Relaxed point defects in SrKBi2O6 (Pmc21)

Each is one defect in a periodic cell, named by the atoms that it adds and removes. Nearby atoms may have rearranged, and its site needn't be the most stable one. Unless it was free, the lattice is the bulk crystal's, which may come from another functional.

One O vacancy (Bi16K8O47Sr8), relaxed in PBEsol:
79
Lattice="0 11.8776 0 -8.4626 -5.9388 5.9687 -16.9251 0 23.8749" pbc="T T T"
O -1.636 2.769 1.687
O -1.658 8.681 1.71
O -4.231 -1.809 3.003
O -4.231 4.165 3.048
K -4.231 10.434 5.757
K -4.231 4.536 5.865
Bi -6.326 1.459 6.002
Bi -6.361 7.401 6.008
Sr -8.428 -1.521 6.239
Sr -8.45 4.426 6.231
O -6.144 -0.241 7.186
O -6.248 5.668 7.216
O -6.791 2.758 7.648
O -6.868 8.649 7.621
O -8.369 -1.07 8.867
O -8.461 4.843 8.869
Bi -10.571 -1.504 8.993
Bi -10.582 4.442 8.988
Sr -8.443 1.465 9.199
Sr -8.467 7.408 9.22
O -10.674 0.247 10.207
O -10.69 6.212 10.201
O -10.116 -2.818 10.652
O -10.142 3.123 10.66
O -8.448 1.002 11.771
O -8.484 6.935 11.865
O -12.694 -4.037 11.958
Bi -10.564 1.462 11.976
Bi -10.599 7.398 11.971
O -12.694 1.819 12.074
O -10.677 -0.27 13.185
O -10.781 5.698 13.155
O -10.057 2.71 13.59
O -10.134 8.697 13.616
K -12.694 1.298 14.824
K -12.694 7.452 14.787
O -12.694 -1.761 15.026
Bi -14.807 -1.499 14.973
Bi -14.758 4.424 14.983
Bi -10.63 4.424 14.983
O -14.717 0.266 16.194
O -14.598 6.26 16.208
O -15.278 -2.787 16.66
O -15.343 3.097 16.694
Bi -14.794 7.42 17.936
K -12.694 10.47 17.855
Bi -14.829 1.471 17.951
Sr -16.96 -1.521 18.176
Sr -16.938 4.426 18.168
O -14.742 -0.271 19.174
O -14.739 5.691 19.159
O -15.267 2.742 19.616
O -15.289 8.708 19.593
O -17.018 -1.07 20.805
O -16.926 4.843 20.807
Bi -19.043 4.44 20.941
Sr -16.945 1.465 21.137
Sr -16.92 7.408 21.157
O -19.253 0.321 22.177
O -19.134 6.205 22.163
O -18.573 3.152 22.628
O -18.507 -2.842 22.663
O -16.94 1.002 23.709
O -16.904 6.935 23.802
O -21.156 -4.128 23.915
K -21.156 -1.432 23.936
Bi -19.056 1.481 23.905
Bi -19.022 7.41 23.92
O -21.156 1.879 24.087
O -19.111 -0.248 25.127
O -19.109 5.667 25.143
K -21.156 1.467 26.804
K -21.156 7.347 26.77
Bi -23.268 -1.497 26.894
Bi -23.279 4.435 26.899
O -23.16 0.273 28.107
O -23.176 6.186 28.113
O -23.709 -2.816 28.566
O -23.735 3.121 28.558
